Relaxed structures: I4/mmm In(101) on Cmcm ScGe(010)

11 cells of In(101) on 7 of ScGe(010), with [3-1-3] along [201]; the film is strained by +2.4% and −1.8% in the plane and −0.2% along its normal. The learned potential PET-MAD placed the film on the substrate, for up to three pairs of terminations. DFT then relaxed up to 6 Å on each side of the interface, with the rest of the substrate held and the rest of the film rigid, and the same atoms of each slab alone.

The interface (Ge42In55Sc42), relaxed in r2SCAN+rVV10:
139
Lattice="3.7582 8.0175 0 -11.2747 4.0087 0 0 0 40.32" pbc="T T F"
Sc -8.466 4.014 7.281
Sc -4.707 4.014 7.281
Sc -0.949 4.014 7.281
Sc -8.466 8.022 7.281
Sc -4.707 8.022 7.281
Sc -0.949 8.022 7.281
Sc 2.809 8.022 7.281
Ge -2.829 2.009 7.515
Ge 0.929 2.009 7.515
Ge -6.587 6.018 7.515
Ge -2.829 6.018 7.515
Ge 0.929 6.017 7.515
Ge -6.587 10.026 7.515
Ge -2.829 10.026 7.515
Ge -4.706 2.005 9.414
Ge -0.948 2.005 9.414
Ge -8.464 6.013 9.414
Ge -4.706 6.013 9.414
Ge -0.948 6.013 9.414
Ge 2.811 6.013 9.414
Ge -4.706 10.022 9.414
Sc -10.343 4.009 9.887
Sc -6.585 4.009 9.887
Sc -2.826 4.009 9.887
Sc 0.932 4.009 9.887
Sc -6.585 8.018 9.887
Sc -2.826 8.018 9.887
Sc 0.932 8.018 9.887
Sc -4.698 2.004 12.157
Sc -0.94 2.004 12.157
Sc -8.456 6.013 12.157
Sc -4.698 6.013 12.157
Sc -0.94 6.013 12.157
Sc 2.819 6.013 12.157
Sc -4.698 10.022 12.157
Ge -10.335 4.009 12.629
Ge -6.577 4.009 12.629
Ge -2.819 4.009 12.629
Ge 0.94 4.009 12.629
Ge -6.577 8.017 12.629
Ge -2.819 8.017 12.629
Ge 0.94 8.017 12.629
Ge -8.456 4.009 14.434
Ge -4.698 4.009 14.434
Ge -0.94 4.009 14.434
Ge -8.456 8.017 14.434
Ge -4.698 8.017 14.434
Ge -0.94 8.017 14.434
Ge 2.819 8.017 14.434
Sc -2.819 2.004 14.906
Sc 0.94 2.004 14.906
Sc -6.577 6.013 14.906
Sc -2.819 6.013 14.906
Sc 0.94 6.013 14.906
Sc -6.577 10.022 14.906
Sc -2.819 10.022 14.906
Sc -8.459 4.005 17.198
Sc -4.692 4.029 17.169
Sc -0.942 4.008 17.188
Sc -8.462 8.001 17.198
Sc -4.697 8.037 17.193
Sc -0.933 8.027 17.176
Sc 2.81 8.008 17.183
Ge -2.824 2.013 17.647
Ge -10.331 6 17.646
Ge -2.832 6.033 17.643
Ge 0.958 6.002 17.649
Ge -6.58 6.027 17.684
Ge -6.594 10.01 17.679
Ge -2.815 10.035 17.664
Ge -0.959 1.986 19.444
Ge -0.936 6.021 19.411
Ge -4.672 2.034 19.472
Ge -8.486 5.998 19.525
Ge 2.771 5.982 19.529
Ge -4.659 6.056 19.494
Ge -4.684 10.032 19.513
Sc -10.381 3.974 19.917
Sc -6.521 4.043 19.897
Sc -2.813 4.036 19.918
Sc 0.91 8.024 19.914
Sc -2.76 8.054 19.939
Sc 0.879 3.976 19.955
Sc -6.582 8.012 20.012
In -0.998 5.687 22.3
In -1.588 2.511 22.35
In -7.001 5.913 22.395
In -6.38 9.983 22.441
In -3.408 10.492 22.383
In -4.177 7.312 22.484
In -0.785 8.825 22.494
In -4.371 4.105 22.559
In -10.027 5.348 22.551
In 2.166 7.394 22.609
In -9.039 8.319 22.632
In -4.539 9.436 25.141
In -5.296 2.705 25.202
In -2.193 4.227 25.185
In -7.999 4.718 25.179
In 0.863 5.734 25.197
In -4.935 6.019 25.195
In -1.89 7.432 25.171
In -2.539 0.981 25.253
In 0.495 2.54 25.251
In -7.51 7.997 25.264
In -7.259 11.273 25.251
In -0.741 0.831 27.892
In -3.474 2.653 27.892
In -0.4 4.111 27.892
In -6.208 4.475 27.892
In -3.133 5.933 27.892
In -8.941 6.297 27.892
In -0.058 7.391 27.892
In -5.866 7.755 27.892
In -2.791 9.213 27.892
In -8.599 9.577 27.892
In -5.524 11.035 27.892
In -1.523 2.546 30.513
In -7.331 2.911 30.513
In 1.552 4.004 30.513
In -4.256 4.369 30.513
In -10.064 4.733 30.513
In -1.181 5.826 30.513
In -6.989 6.191 30.513
In 1.894 7.284 30.513
In -3.914 7.648 30.513
In -0.839 9.106 30.513
In -6.648 9.471 30.513
In -2.651 1.005 33.213
In 0.424 2.463 33.213
In -5.385 2.828 33.213
In -2.31 4.285 33.213
In -8.118 4.65 33.213
In 0.765 5.743 33.213
In -5.043 6.107 33.213
In -1.968 7.565 33.213
In -7.776 7.93 33.213
In -4.701 9.387 33.213
In -7.435 11.21 33.213

The strained slab of I4/mmm In(101) alone (In55), relaxed in r2SCAN+rVV10:
55
Lattice="3.7582 8.0175 0 -11.2747 4.0087 0 0 0 24" pbc="T T F"
In -1.397 2.638 6.672
In -7.205 3.012 6.67
In 1.682 4.1 6.673
In -4.128 4.463 6.672
In -9.936 4.832 6.673
In -1.055 5.917 6.676
In -6.856 6.293 6.674
In 2.017 7.38 6.673
In -3.787 7.746 6.673
In -0.718 9.201 6.673
In -6.52 9.573 6.673
In -2.47 1.083 9.362
In 0.609 2.543 9.362
In -5.202 2.906 9.362
In -2.125 4.361 9.362
In -7.932 4.732 9.361
In 0.949 5.821 9.362
In -4.855 6.186 9.362
In -1.785 7.643 9.362
In -7.589 8.011 9.362
In -4.517 9.469 9.36
In -7.251 11.292 9.361
In -0.552 1.04 11.991
In -3.285 2.862 11.991
In -0.21 4.319 11.991
In -6.018 4.684 11.991
In -2.943 6.141 11.991
In -8.752 6.506 11.991
In 0.131 7.599 11.991
In -5.677 7.964 11.991
In -2.602 9.421 11.991
In -8.41 9.786 11.991
In -5.335 11.243 11.991
In -1.333 2.755 14.611
In -7.142 3.119 14.611
In 1.742 4.213 14.611
In -4.067 4.577 14.611
In -9.875 4.942 14.611
In -0.992 6.035 14.611
In -6.8 6.399 14.611
In 2.083 7.493 14.611
In -3.725 7.857 14.611
In -0.65 9.315 14.611
In -6.458 9.679 14.611
In -2.462 1.214 17.312
In 0.613 2.672 17.312
In -5.195 3.036 17.312
In -2.12 4.494 17.312
In -7.929 4.858 17.312
In 0.955 5.952 17.312
In -4.854 6.316 17.312
In -1.779 7.774 17.312
In -7.587 8.138 17.312
In -4.512 9.596 17.312
In -7.245 11.418 17.312
